Relaxed crystal structures

La2Fe2Cl (P63/mmc), relaxed in r2SCAN:
{"group": "P6_3/mmc", "cell": {"a": 4.079, "c": 16.872}, "sites": [["La", "4e", 0, 0, 0.1155], ["Fe", "4f", "1/3", "2/3", 0.5038], ["Cl", "2c", "1/3", "2/3", 0.25]]}

Sr3Fe2O5Cl2 (I4/mmm), relaxed in r2SCAN:
{"group": "I4/mmm", "cell": {"a": 3.936, "c": 23.999}, "sites": [["Sr", "2b", 0, 0, 0.5], ["Sr", "4e", 0, 0, 0.3444], ["Fe", "4e", 0, 0, 0.0779], ["O", "2a", 0, 0, 0], ["O", "8g", 0, 0.5, 0.089], ["Cl", "4e", 0, 0, 0.2041]]}

Na2Fe3Cl8 (R-3m), relaxed in r2SCAN:
{"group": "R-3m", "cell": {"a": 7.25, "c": 19.465}, "sites": [["Na", "6c", 0, 0, 0.16], ["Fe", "9e", 0.5, 0, 0], ["Cl", "18h", 0.8263, 0.1737, 0.0708], ["Cl", "6c", 0, 0, 0.404]]}

Sr3Fe2O4Cl2 (I4/mmm), relaxed in r2SCAN:
{"group": "I4/mmm", "cell": {"a": 3.985, "c": 22.877}, "sites": [["Sr", "2b", 0, 0, 0.5], ["Sr", "4e", 0, 0, 0.3483], ["Fe", "4e", 0, 0, 0.0725], ["O", "8g", 0, 0.5, 0.078], ["Cl", "4e", 0, 0, 0.2043]]}

Cs3FeCl2F4 (P4/mmm), relaxed in r2SCAN:
{"group": "P4/mmm", "cell": {"a": 4, "c": 14.77}, "sites": [["Fe", "1a", 0, 0, 0], ["F", "2f", 0, 0.5, 0], ["F", "2g", 0, 0, 0.1262], ["Cs", "2h", 0.5, 0.5, 0.212], ["Cl", "2g", 0, 0, 0.3571], ["Cs", "1d", 0.5, 0.5, 0.5]]}

Na2La2Fe2Cl3 (P-3m1), relaxed in r2SCAN:
{"group": "P-3m1", "cell": {"a": 4.062, "c": 14.775}, "sites": [["Fe", "2d", "1/3", "2/3", 0.9953], ["La", "2c", 0, 0, 0.1322], ["Cl", "2d", "1/3", "2/3", 0.2859], ["Na", "2d", "2/3", "1/3", 0.3925], ["Cl", "1b", 0, 0, 0.5]]}

Na2La2Fe2Cl3 (P-3m1), relaxed in PBE:
{"group": "P-3m1", "cell": {"a": 4.015, "c": 15.089}, "sites": [["Fe", "2d", "1/3", "2/3", 0.9975], ["La", "2c", 0, 0, 0.1285], ["Cl", "2d", "1/3", "2/3", 0.2819], ["Na", "2d", "2/3", "1/3", 0.3907], ["Cl", "1b", 0, 0, 0.5]]}

FeOCl (Pmmn), relaxed in r2SCAN:
{"group": "Pmmn", "origin": 2, "cell": {"a": 3.736, "b": 3.326, "c": 8.153}, "sites": [["Fe", "2b", 0.25, 0.75, 0.1122], ["O", "2a", 0.25, 0.25, 0.9538], ["Cl", "2a", 0.25, 0.25, 0.3194]]}
